Relaxed structures from a DFT study of interstitial O near the interface of HfO2/SiO2 on Si(110)

They can include metastable forms and reference structures, such as a clean host or a free molecule. Learned potentials proposed many of the starting structures, and made any amorphous part.

A periodic cell (H4Hf34O131Si122), relaxed in r2SCAN:
291
Lattice="10.8885 0 0 0 11.549 0 -0.6497 0.8591 35.8661" pbc="T T T"
Si 2.4 5.877 0.179
Si 6.76 3.979 0.34
Si 8.022 6.018 0.256
Si 1.176 7.933 0.316
Si 6.708 7.989 0.255
Si 2.552 9.879 0.251
Si 7.905 10.048 0.345
Si 6.502 0.39 0.533
Si 8.102 2.069 0.527
Si 2.586 2.153 0.474
Si 1.108 3.96 0.534
Si 1.239 0.24 0.565
Si 3.927 5.98 2.085
Si 5.309 7.922 2.183
Si 3.892 9.815 2.225
Si 5.359 4.087 2.272
Si 9.333 5.993 2.261
Si 10.722 7.928 2.281
Si 9.326 9.863 2.274
Si 5.185 0.221 2.409
Si 10.76 0.183 2.446
Si 9.435 2.115 2.424
Si 3.938 2.197 2.376
Si 10.695 4.072 2.442
Si 2.592 6 4.117
Si 6.661 4.087 4.228
Si 8.011 6.009 4.205
Si 1.188 7.904 4.208
Si 6.618 7.904 4.163
Si 2.568 9.807 4.198
Si 7.993 9.82 4.217
Si 1.247 0.199 4.299
Si 6.641 0.198 4.252
Si 7.985 2.133 4.265
Si 2.545 2.172 4.266
Si 1.207 4.103 4.304
Si 5.286 4.075 6.137
Si 3.914 5.991 6.098
Si 9.361 6 6.139
Si 5.28 7.903 6.099
Si 3.934 9.824 6.13
Si 9.361 9.822 6.149
Si 5.279 0.21 6.158
Si 10.724 0.205 6.16
Si 3.933 2.148 6.158
Si 9.369 2.141 6.183
Si 10.725 4.08 6.221
Si 10.743 7.905 6.153
Si 1.227 0.203 8.033
Si 7.99 5.995 8.046
Si 6.61 7.9 8.032
Si 6.632 0.214 8.078
Si 2.575 2.141 8.078
Si 8.001 2.141 8.111
Si 1.211 4.06 8.143
Si 6.638 4.062 8.066
Si 2.58 5.974 8.073
Si 1.229 7.913 8.068
Si 2.586 9.832 8.072
Si 7.976 9.819 8.07
Si 9.414 6.005 9.914
Si 10.696 11.737 9.872
Si 3.894 2.146 10.03
Si 9.404 2.132 10.02
Si 5.312 4.036 10.013
Si 3.918 5.94 10.038
Si -0.139 7.927 9.975
Si 5.249 7.894 9.956
Si 3.913 9.835 10.04
Si 9.349 9.825 9.985
Si 5.272 11.762 9.997
Si -0.162 4.081 10.075
Si 6.857 4.027 11.818
Si 8.092 6.002 11.811
Si 6.704 7.882 11.783
Si 1.121 11.739 11.756
Si 2.364 2.177 11.855
Si 1.244 7.875 11.882
Si 6.671 11.778 11.88
Si 8.116 2.063 11.992
Si 2.546 5.948 11.994
Si 8.033 9.829 11.954
Si 2.521 9.852 11.978
Si 1.027 4.079 12.134
Si 5.368 4.102 13.538
Si 5.147 0.444 13.631
Si 3.825 2.347 13.606
Si 5.382 8.008 13.68
Si -0.123 11.712 13.713
Si 4.067 6.012 13.81
Si 9.284 6.002 13.819
Si -0.069 7.787 13.794
Si 4.098 9.926 13.757
Si 9.495 9.69 13.853
Si 9.232 1.899 14.125
Si 10.448 3.996 14.165
O 1.251 11.843 14.674
H 5.841 0.718 14.892
H 8.29 6.223 14.907
O 6.368 8.33 14.953
O 3.273 2.788 15.133
O 5.625 3.954 15.208
O 0.851 7.807 15.192
O 3.5 5.482 15.3
O 8.766 9.329 15.297
O 8.24 1.475 15.4
O 3.856 9.695 15.382
O 0.268 4.232 15.664
Si 4.098 4.035 15.853
Si 7.279 9.221 15.939
O 6.847 10.781 16.107
Si 1.259 11.533 16.25
O 0.429 10.151 16.403
Si 7.616 0.577 16.626
Si 0.924 8.619 16.581
Si 3.447 9.904 16.911
O 2.702 11.347 16.943
O 0.509 1.159 17.001
Si -0.118 4.503 17.203
O 2.417 8.674 17.207
O 4.044 3.921 17.441
O 9.415 5.389 17.352
O 7.187 8.475 17.352
O 6.53 1.407 17.522
O 8.795 11.645 17.633
O -0.057 8.008 17.681
O 10.42 3.168 18.041
O 1.076 5.252 18.003
O 4.538 9.91 18.106
Si 0.481 1.927 18.401
O 7.054 5.877 18.634
Si 8.645 5.752 18.706
O 1.941 2.31 19.007
Si 6.516 1.795 19.106
O 8.983 7.325 19.17
Hf 6.849 7.926 19.186
Si 10.482 7.996 19.239
O 7.312 3.16 19.333
Hf 3.654 3.709 19.358
Hf 9.129 11.127 19.492
O -0.101 1.002 19.635
Si 1.261 5.543 19.611
O 5.007 2.048 19.747
O 4.77 7.881 19.661
Si 4.227 9.458 19.657
O 2.846 5.574 19.855
O 7.721 9.618 19.865
O 7.265 0.605 19.964
O 0.593 6.982 19.995
O 10.386 9.438 19.967
O 9.002 4.981 20.086
O 2.732 9.784 20.123
O 0.585 4.364 20.48
O 5.028 4.765 20.507
Hf 7.005 4.541 20.725
O 5.236 10.094 20.745
O 6.707 6.708 21.012
Hf 1.621 1.451 21.07
O 3.002 2.947 21.143
Hf 4.49 6.62 21.43
O 9.042 11.285 21.528
Hf 6.92 10.747 21.593
O 3.188 12.015 21.777
Hf 10.104 4.666 21.924
Hf 4.599 2.094 21.982
O 6.403 3.043 22.049
O 3.083 7.945 22.013
O 0.731 11.185 21.987
O 9.556 7.426 22.094
Hf 2.496 9.981 22.138
Hf 10.001 9.42 22.232
O 8.079 5.013 22.535
O 7.8 9.193 22.575
O 5.668 11.991 22.608
O 9.463 2.869 22.666
O 1.027 2.146 22.825
O 3.414 5.56 22.816
Hf 7.737 7.118 22.814
O 0.533 5.536 22.999
O 0.952 8.773 22.951
O 5.608 7.393 23.107
Hf 10.149 0.869 23.222
Hf 1.791 6.969 23.462
O 3.762 2.87 23.722
Hf 7.6 2.914 23.732
O 3.804 10 23.744
O 8.256 0.978 23.892
O 9.784 10.48 23.887
O 5.984 4.672 24.445
Hf 4.017 4.791 24.552
Hf 4.881 8.475 24.634
O 6.303 10.114 24.627
Hf 4.993 11.663 24.556
Hf 1.909 2.279 24.744
O 6.081 1.855 24.756
O 8.327 6.748 24.757
O 3.327 7.123 24.845
O 0.184 1.139 25.008
O 3.134 0.732 25.211
O 2.054 4.266 25.259
O 0.667 6.817 25.365
Hf 8.284 10.564 25.424
O 7.969 3.525 25.637
Hf 7.144 5.444 26.021
O 5.855 7.067 26.008
O 9.724 9.248 26.015
Hf 9.786 7.365 26.12
O 8.867 12.058 26.508
O 3.87 5.388 26.644
O 4.499 9.211 26.611
O 5.289 11.797 26.628
Hf 6.46 2.362 26.697
Hf 1.73 5.665 26.796
O 1.608 2.03 26.88
O 4.413 2.621 26.934
O 7.364 9.833 27.076
Hf -0.091 12.096 27.056
Hf 3.311 0.8 27.344
O 8.569 6.157 27.331
O 6.221 4.284 27.404
O 1.746 10.862 27.39
Hf 4.446 7.281 27.471
O 0.131 4.684 27.601
O 2.434 7.546 27.606
Hf 5.709 10.166 27.925
O -0.149 7.447 27.992
Hf 1.129 9.053 28.247
Hf 4.344 4.063 28.4
O -0.398 1.781 28.495
O 2.44 4.617 28.493
O 10.371 10.453 28.465
O 6.693 1.752 28.551
Hf 1.102 3.044 28.761
O 5.389 8.44 28.928
O 2.985 2.056 29.015
Hf 9.761 5.706 28.962
O 4.85 5.983 29.037
O 4.272 11.413 29.017
O 8.001 11.373 29.559
O 8.241 4.674 29.766
Si 9.422 10.633 29.766
Si 7.257 1.213 29.949
O 0.152 4.377 30.144
O 1.71 8.988 30.075
O 4.738 3.312 30.342
O 9.019 9.189 30.271
Hf 4.103 1.163 30.578
O 8.302 2.223 30.639
O 9.761 6.789 30.645
Hf 5.34 7.159 30.622
O 1.515 2.16 30.724
O 6.013 0.908 30.932
O 10.325 11.439 30.856
Si 8.138 3.775 31.089
O 7.204 7.451 31.096
Si 8.746 7.904 31.193
O 3.989 8.385 31.326
Si 2.4 8.483 31.466
O 0.348 2.331 31.672
Si 0.012 4.026 31.707
Si 5.184 4.057 31.744
O 4.785 5.595 31.767
O 6.786 3.941 31.944
O 1.804 7.03 31.88
Si -0.279 0.786 32.127
O 3.349 11.725 32.117
O 9.367 4.081 32.152
O 1.095 4.677 32.689
O 9.016 8.393 32.72
O 2.013 9.48 32.674
O 4.42 3.088 32.826
O 9.277 1.131 32.936
O 0.884 11.767 33.042
Si 2.318 11.002 33.115
Si 1.302 6.233 33.177
O -0.173 6.665 33.647
Si 9.585 7.728 34.057
Si 4.346 3.058 34.45
Si 8.975 1.173 34.525
O 2.283 6.442 34.468
O 2.742 10.958 34.691
O 8.164 2.515 34.935
O 2.799 3.071 34.924
O 8.423 6.931 34.853
H 5.15 8.829 34.934
O 8.199 11.35 34.914
O 5.029 1.694 35.016
O 5.103 4.413 34.953
O -0.624 8.874 34.982
O -0.468 1.267 35.197
H -0.487 4.647 35.26

A periodic cell (H4Hf34O131Si122), relaxed in r2SCAN:
291
Lattice="10.8885 0 0 0 11.549 0 -0.6497 0.8591 35.8661" pbc="T T T"
Si 2.399 5.876 0.18
Si 6.759 3.978 0.34
Si 8.021 6.018 0.256
Si 1.175 7.932 0.316
Si 6.707 7.988 0.255
Si 2.551 9.878 0.251
Si 7.904 10.047 0.346
Si 6.502 0.388 0.533
Si 8.101 2.068 0.527
Si 2.585 2.152 0.474
Si 1.107 3.959 0.535
Si 1.239 0.239 0.565
Si 3.927 5.979 2.086
Si 5.308 7.921 2.184
Si 3.891 9.814 2.225
Si 5.359 4.086 2.272
Si 9.332 5.992 2.261
Si 10.721 7.927 2.281
Si 9.325 9.862 2.274
Si 5.184 0.22 2.409
Si 10.759 0.182 2.447
Si 9.435 2.114 2.424
Si 3.937 2.196 2.376
Si 10.694 4.071 2.442
Si 2.591 5.999 4.117
Si 6.661 4.085 4.229
Si 8.011 6.007 4.206
Si 1.188 7.903 4.208
Si 6.618 7.903 4.163
Si 2.567 9.806 4.198
Si 7.993 9.819 4.217
Si 1.246 0.198 4.3
Si 6.64 0.197 4.252
Si 7.984 2.132 4.265
Si 2.544 2.171 4.266
Si 1.206 4.101 4.305
Si 5.285 4.074 6.138
Si 3.913 5.99 6.098
Si 9.36 5.999 6.139
Si 5.28 7.902 6.099
Si 3.933 9.823 6.13
Si 9.36 9.821 6.149
Si 5.278 0.209 6.158
Si 10.723 0.204 6.16
Si 3.933 2.147 6.159
Si 9.368 2.14 6.183
Si 10.724 4.079 6.221
Si 10.742 7.904 6.153
Si 1.226 0.202 8.033
Si 7.989 5.994 8.046
Si 6.609 7.899 8.032
Si 6.631 0.213 8.078
Si 2.574 2.14 8.079
Si 8 2.14 8.111
Si 1.21 4.059 8.144
Si 6.637 4.061 8.066
Si 2.58 5.973 8.073
Si 1.228 7.912 8.068
Si 2.585 9.831 8.072
Si 7.975 9.818 8.071
Si 9.413 6.004 9.914
Si 10.696 11.736 9.872
Si 3.894 2.145 10.03
Si 9.403 2.131 10.021
Si 5.311 4.035 10.013
Si 3.918 5.939 10.039
Si -0.139 7.926 9.976
Si 5.249 7.893 9.957
Si 3.912 9.834 10.041
Si 9.349 9.824 9.986
Si 5.271 11.761 9.998
Si -0.162 4.08 10.075
Si 6.856 4.026 11.818
Si 8.091 6.001 11.811
Si 6.703 7.881 11.784
Si 1.12 11.738 11.757
Si 2.364 2.176 11.855
Si 1.244 7.874 11.883
Si 6.67 11.777 11.88
Si 8.115 2.063 11.993
Si 2.545 5.947 11.994
Si 8.033 9.828 11.954
Si 2.521 9.851 11.979
Si 1.026 4.078 12.134
Si 5.367 4.101 13.539
Si 5.146 0.444 13.631
Si 3.824 2.346 13.606
Si 5.382 8.008 13.68
Si -0.124 11.711 13.713
Si 4.066 6.011 13.81
Si 9.284 6.001 13.819
Si -0.069 7.785 13.794
Si 4.098 9.925 13.757
Si 9.495 9.689 13.854
Si 9.231 1.899 14.126
Si 10.447 3.995 14.165
O 1.25 11.843 14.675
H 5.84 0.718 14.892
H 8.289 6.222 14.907
O 6.368 8.328 14.953
O 3.272 2.788 15.133
O 5.624 3.953 15.209
O 0.85 7.805 15.192
O 3.499 5.481 15.301
O 8.765 9.328 15.298
O 8.239 1.474 15.401
O 3.856 9.695 15.383
O 0.268 4.232 15.665
Si 4.097 4.034 15.854
Si 7.279 9.22 15.94
O 6.846 10.78 16.107
Si 1.258 11.532 16.251
O 0.429 10.15 16.402
Si 7.615 0.576 16.627
Si 0.923 8.617 16.581
Si 3.447 9.903 16.911
O 2.701 11.346 16.944
O 0.507 1.157 17.003
Si -0.119 4.502 17.203
O 2.416 8.673 17.207
O 4.043 3.921 17.442
O 9.414 5.388 17.352
O 7.186 8.474 17.353
O 6.529 1.406 17.522
O 8.794 11.644 17.633
O -0.057 8.007 17.682
O 10.419 3.167 18.041
O 1.075 5.251 18.004
O 4.537 9.909 18.107
Si 0.48 1.926 18.401
O 7.053 5.875 18.635
Si 8.644 5.751 18.707
O 1.94 2.308 19.007
Si 6.515 1.794 19.106
O 8.982 7.324 19.17
Hf 6.848 7.925 19.187
Si 10.481 7.995 19.24
O 7.311 3.159 19.334
Hf 3.653 3.708 19.358
Hf 9.128 11.126 19.493
O -0.102 1.002 19.636
Si 1.26 5.542 19.612
O 5.006 2.047 19.748
O 4.769 7.88 19.661
Si 4.226 9.457 19.658
O 2.845 5.573 19.856
O 7.72 9.616 19.866
O 7.264 0.604 19.965
O 0.592 6.981 19.996
O 10.385 9.438 19.968
O 9.001 4.98 20.087
O 2.731 9.783 20.124
O 0.584 4.362 20.48
O 5.027 4.764 20.508
Hf 7.004 4.54 20.725
O 5.235 10.093 20.746
O 6.706 6.708 21.013
Hf 1.62 1.45 21.071
O 3.001 2.946 21.143
Hf 4.49 6.619 21.43
O 9.041 11.284 21.529
Hf 6.919 10.746 21.593
O 3.187 12.014 21.778
Hf 10.103 4.665 21.925
Hf 4.598 2.093 21.982
O 6.402 3.042 22.05
O 3.083 7.944 22.014
O 0.73 11.184 21.987
O 9.555 7.425 22.095
Hf 2.495 9.98 22.139
Hf 10 9.419 22.232
O 8.078 5.012 22.536
O 7.799 9.192 22.576
O 5.667 11.99 22.608
O 9.462 2.868 22.667
O 1.026 2.145 22.825
O 3.414 5.559 22.817
Hf 7.736 7.117 22.814
O 0.532 5.535 23
O 0.951 8.772 22.952
O 5.608 7.392 23.107
Hf 10.148 0.868 23.223
Hf 1.79 6.968 23.463
O 3.761 2.869 23.723
Hf 7.599 2.913 23.733
O 3.803 9.999 23.745
O 8.256 0.978 23.893
O 9.784 10.479 23.888
O 5.984 4.671 24.445
Hf 4.016 4.79 24.553
Hf 4.88 8.474 24.634
O 6.302 10.113 24.628
Hf 4.992 11.662 24.556
Hf 1.908 2.278 24.744
O 6.08 1.854 24.756
O 8.327 6.747 24.757
O 3.326 7.122 24.846
O 0.183 1.139 25.009
O 3.133 0.731 25.212
O 2.054 4.265 25.26
O 0.667 6.816 25.365
Hf 8.283 10.563 25.424
O 7.968 3.524 25.637
Hf 7.143 5.443 26.021
O 5.855 7.066 26.008
O 9.723 9.247 26.016
Hf 9.786 7.364 26.12
O 8.867 12.057 26.509
O 3.869 5.387 26.645
O 4.498 9.21 26.612
O 5.289 11.796 26.629
Hf 6.459 2.361 26.697
Hf 1.729 5.665 26.797
O 1.608 2.029 26.881
O 4.412 2.62 26.935
O 7.363 9.832 27.077
Hf -0.092 12.095 27.057
Hf 3.31 0.799 27.345
O 8.568 6.156 27.331
O 6.22 4.283 27.405
O 1.746 10.861 27.39
Hf 4.446 7.28 27.471
O 0.131 4.683 27.602
O 2.433 7.545 27.607
Hf 5.708 10.165 27.926
O -0.149 7.446 27.992
Hf 1.128 9.052 28.248
Hf 4.343 4.062 28.4
O -0.399 1.779 28.495
O 2.439 4.616 28.494
O 10.371 10.452 28.466
O 6.692 1.751 28.551
Hf 1.102 3.043 28.762
O 5.388 8.439 28.929
O 2.984 2.055 29.016
Hf 9.761 5.705 28.962
O 4.849 5.982 29.038
O 4.271 11.412 29.017
O 8.001 11.373 29.56
O 8.24 4.673 29.767
Si 9.421 10.632 29.767
Si 7.257 1.212 29.949
O 0.152 4.376 30.145
O 1.709 8.986 30.076
O 4.737 3.311 30.342
O 9.016 9.188 30.271
Hf 4.103 1.162 30.579
O 8.302 2.223 30.64
O 9.76 6.788 30.645
Hf 5.34 7.158 30.623
O 1.515 2.159 30.724
O 6.012 0.907 30.933
O 10.325 11.437 30.857
Si 8.138 3.774 31.09
O 7.203 7.449 31.098
Si 8.745 7.903 31.193
O 3.988 8.384 31.327
Si 2.4 8.482 31.466
O 0.347 2.33 31.672
Si 0.011 4.025 31.707
Si 5.184 4.056 31.744
O 4.784 5.594 31.767
O 6.785 3.94 31.944
O 1.803 7.029 31.88
Si -0.279 0.785 32.127
O 3.349 11.724 32.118
O 9.366 4.08 32.152
O 1.094 4.676 32.689
O 9.016 8.393 32.72
O 2.012 9.479 32.674
O 4.419 3.086 32.826
O 9.276 1.13 32.936
O 0.884 11.767 33.043
Si 2.317 11.001 33.116
Si 1.301 6.232 33.177
O -0.174 6.663 33.648
Si 9.585 7.727 34.057
Si 8.974 1.172 34.526
Si 4.346 3.057 34.45
O 2.282 6.44 34.468
O 2.741 10.956 34.691
O 8.163 2.514 34.935
O 2.799 3.07 34.924
O 8.422 6.931 34.852
H 5.148 8.828 34.934
O 8.198 11.348 34.914
O 5.028 1.693 35.016
O 5.102 4.412 34.953
O -0.624 8.873 34.982
O -0.469 1.266 35.198
H -0.487 4.646 35.261

A periodic cell (H4Hf34O131Si122), relaxed in r2SCAN:
291
Lattice="10.8885 0 0 0 11.549 0 -0.6497 0.8591 35.8661" pbc="T T T"
Si 2.422 5.873 0.181
Si 8.05 6.018 0.227
Si 6.796 3.968 0.31
Si 1.193 7.926 0.333
Si 6.736 7.989 0.255
Si 2.569 9.866 0.294
Si 7.945 10.041 0.359
Si 6.536 0.379 0.527
Si 8.139 2.057 0.504
Si 2.621 2.151 0.472
Si 1.135 3.954 0.532
Si 1.271 0.243 0.567
Si 3.956 5.976 2.082
Si 9.353 5.984 2.246
Si 5.337 7.919 2.185
Si 3.921 9.811 2.248
Si 5.394 4.084 2.253
Si 10.741 7.918 2.293
Si 9.352 9.856 2.29
Si 5.215 0.219 2.406
Si 10.782 0.181 2.442
Si 9.456 2.111 2.416
Si 3.969 2.198 2.374
Si 10.718 4.065 2.437
Si 2.617 5.995 4.116
Si 6.683 4.084 4.22
Si 8.035 6.004 4.197
Si 1.213 7.899 4.214
Si 6.643 7.9 4.165
Si 2.589 9.805 4.21
Si 8.015 9.817 4.226
Si 1.27 0.2 4.297
Si 6.664 0.197 4.253
Si 8.007 2.131 4.26
Si 2.57 2.171 4.263
Si 1.229 4.1 4.301
Si 5.308 4.074 6.133
Si 3.934 5.989 6.099
Si 9.382 5.998 6.135
Si 5.301 7.901 6.1
Si 3.955 9.824 6.139
Si 5.299 0.211 6.158
Si 10.745 0.206 6.159
Si 3.953 2.148 6.159
Si 9.389 2.142 6.181
Si 10.746 4.079 6.219
Si 10.764 7.904 6.157
Si 9.383 9.822 6.155
Si 1.245 0.205 8.035
Si 8.009 5.996 8.043
Si 6.628 7.901 8.034
Si 6.65 0.216 8.079
Si 2.593 2.143 8.079
Si 8.02 2.142 8.11
Si 1.228 4.062 8.145
Si 6.656 4.064 8.065
Si 2.599 5.975 8.074
Si 1.247 7.914 8.073
Si 2.603 9.834 8.078
Si 7.995 9.821 8.074
Si 9.428 6.008 9.914
Si -0.176 11.74 9.874
Si 3.91 2.15 10.031
Si 9.42 2.135 10.022
Si 5.328 4.039 10.013
Si 3.934 5.943 10.04
Si -0.122 7.93 9.98
Si 5.265 7.897 9.958
Si 3.928 9.839 10.047
Si 9.366 9.828 9.989
Si 5.288 11.765 9.998
Si -0.146 4.085 10.076
Si 6.868 4.032 11.822
Si 8.104 6.007 11.811
Si 6.716 7.887 11.787
Si 1.134 11.745 11.762
Si 2.377 2.182 11.856
Si 1.259 7.881 11.889
Si 6.684 11.783 11.88
Si 8.128 2.07 11.993
Si 2.559 5.952 11.996
Si 8.047 9.833 11.957
Si 2.536 9.858 11.986
Si 1.04 4.084 12.137
Si 5.38 4.108 13.545
Si 5.16 0.454 13.63
Si 3.835 2.354 13.608
Si 5.393 8.014 13.683
Si -0.116 11.721 13.716
Si 4.078 6.017 13.813
Si 9.296 6.009 13.819
Si -0.057 7.793 13.8
Si 4.112 9.935 13.766
Si 9.506 9.697 13.858
Si 9.237 1.908 14.129
Si 10.457 4.003 14.168
O 1.254 11.857 14.682
H 5.856 0.738 14.887
H 8.299 6.229 14.906
O 6.381 8.332 14.956
O 3.28 2.794 15.135
O 5.631 3.96 15.218
O 0.86 7.813 15.2
O 3.507 5.489 15.303
O 8.774 9.34 15.303
O 8.243 1.489 15.406
O 3.874 9.712 15.393
O 0.271 4.24 15.672
Si 4.102 4.041 15.857
Si 7.286 9.233 15.939
O 6.849 10.792 16.1
Si 1.259 11.542 16.257
O 0.435 10.158 16.407
Si 7.609 0.59 16.627
Si 0.932 8.627 16.588
Si 3.454 9.921 16.919
O 2.704 11.361 16.949
O 0.502 1.162 17.012
Si -0.124 4.51 17.207
O 2.426 8.688 17.212
O 4.038 3.93 17.446
O 9.409 5.399 17.352
O 7.189 8.498 17.357
O 6.517 1.413 17.523
O 8.783 11.658 17.64
O -0.047 8.016 17.689
O 10.408 3.175 18.043
O 1.067 5.257 18.016
O 4.54 9.934 18.12
Si 0.467 1.934 18.408
O 7.045 5.888 18.631
Si 8.636 5.763 18.704
O 1.925 2.321 19.017
Si 6.496 1.802 19.108
O 8.975 7.337 19.164
Hf 6.84 7.939 19.185
Si 10.474 8.006 19.243
O 7.296 3.165 19.335
Hf 3.638 3.717 19.361
Hf 9.108 11.137 19.499
O -0.12 1.016 19.645
Si 1.247 5.552 19.624
O 4.987 2.057 19.748
O 4.76 7.902 19.666
Si 4.22 9.48 19.668
O 2.832 5.588 19.866
O 7.705 9.623 19.889
O 7.24 0.611 19.971
O 0.579 6.991 20.006
O 10.373 9.451 19.967
O 8.99 4.99 20.085
O 2.721 9.798 20.127
O 0.572 4.371 20.493
O 5.014 4.778 20.505
Hf 6.99 4.55 20.721
O 5.219 10.113 20.768
O 6.69 6.72 21.006
Hf 1.601 1.472 21.082
O 2.985 2.964 21.154
Hf 4.471 6.635 21.421
O 9.026 11.303 21.532
Hf 6.901 10.77 21.617
O 3.167 12.029 21.777
Hf 10.083 4.674 21.929
Hf 4.578 2.101 21.991
O 6.382 3.05 22.046
O 3.07 7.961 22.02
O 0.713 11.202 21.989
O 9.532 7.448 22.073
Hf 2.478 9.997 22.141
Hf 9.986 9.436 22.225
O 8.06 5.025 22.527
O 7.792 9.22 22.605
O 5.639 12.005 22.634
O 9.441 2.878 22.676
O 3.389 5.572 22.811
Hf 7.719 7.136 22.8
O 1.014 2.15 22.851
O 0.932 8.784 22.949
O 0.502 5.559 23.007
O 5.59 7.413 23.096
Hf 10.132 0.883 23.226
Hf 1.772 6.984 23.466
O 3.743 2.863 23.743
Hf 7.57 2.912 23.733
O 3.766 10.021 23.761
O 8.219 0.972 23.877
O 9.785 10.504 23.88
O 5.967 4.676 24.412
Hf 4 4.806 24.537
Hf 4.861 8.49 24.625
O 6.268 10.126 24.615
Hf 4.956 11.68 24.593
O 8.323 6.745 24.729
O 6.043 1.872 24.787
Hf 1.887 2.271 24.78
O 3.311 7.134 24.849
O 0.152 1.146 25.029
O 3.108 0.736 25.281
O 2.05 4.26 25.267
O 0.673 6.819 25.377
Hf 8.255 10.561 25.377
O 7.96 3.52 25.626
Hf 7.136 5.444 25.981
O 5.839 7.067 25.979
O 9.708 9.254 25.965
Hf 9.775 7.377 26.095
O 8.809 12.052 26.496
O 3.87 5.393 26.637
O 4.496 9.218 26.622
Hf 6.465 2.328 26.728
O 5.294 11.787 26.654
Hf 1.722 5.645 26.801
O 1.576 2.024 26.922
O 7.367 9.786 27.023
O 4.387 2.536 27.131
Hf -0.15 12.072 27.058
O 8.535 6.185 27.293
Hf 3.245 0.77 27.431
O 6.207 4.265 27.354
O 1.7 10.826 27.418
Hf 4.446 7.303 27.456
O 0.105 4.692 27.561
O 2.422 7.523 27.666
Hf 5.756 10.159 27.93
O -0.187 7.481 27.986
Hf 1.111 9.041 28.302
Hf 4.386 4.111 28.399
O 2.448 4.485 28.441
O -0.484 1.782 28.462
O 10.309 10.417 28.457
O 6.712 1.774 28.584
Hf 1.004 3.039 28.779
Hf 9.73 5.759 28.933
O 5.455 8.415 28.909
O 4.896 5.99 29.001
O 4.286 11.38 29.034
O 2.633 1.778 29.252
O 7.899 11.305 29.515
O 8.288 4.581 29.685
Si 9.32 10.55 29.738
Si 7.223 1.167 29.972
O 0.247 4.669 30.06
O 1.651 8.99 30.159
O 8.852 9.102 30.178
O 4.645 3.231 30.305
Hf 4.036 1.056 30.623
Hf 5.364 7.117 30.614
O 8.313 2.131 30.653
O 9.698 6.773 30.659
O 10.205 11.279 30.878
O 5.974 0.876 30.952
O 0.583 2.658 30.973
Si 8.176 3.702 31.026
O 7.174 7.396 31.246
Si 8.703 7.889 31.221
O 3.997 8.342 31.218
Si 2.424 8.394 31.471
Si 0.07 4.142 31.581
Si 5.176 3.985 31.687
O 4.77 5.523 31.697
O 6.787 3.892 31.828
O 1.848 6.925 31.839
O 0.938 1.644 31.916
O 9.426 4.043 32.045
O 3.21 11.617 32.133
Si -0.247 12.043 32.2
O 1.082 4.657 32.71
O 9.072 8.456 32.702
O 4.443 3.033 32.807
O 2.206 9.246 32.818
O 9.325 1.051 32.932
Si 1.323 6.21 33.181
Si 2.294 10.809 33.194
O 0.713 11.216 33.179
O -0.141 6.702 33.623
Si 9.615 7.76 34.042
Si 4.38 3.034 34.436
Si 9.032 1.157 34.516
O 2.303 6.423 34.47
O 2.783 10.918 34.745
O 8.436 6.954 34.809
O 8.206 2.496 34.916
O 2.839 3.067 34.925
O 5.149 4.391 34.916
H 5.177 8.841 34.934
O 5.061 1.672 35.007
O -0.609 8.877 35.005
O 8.267 11.339 34.952
O -0.403 1.29 35.175
H -0.456 4.654 35.253
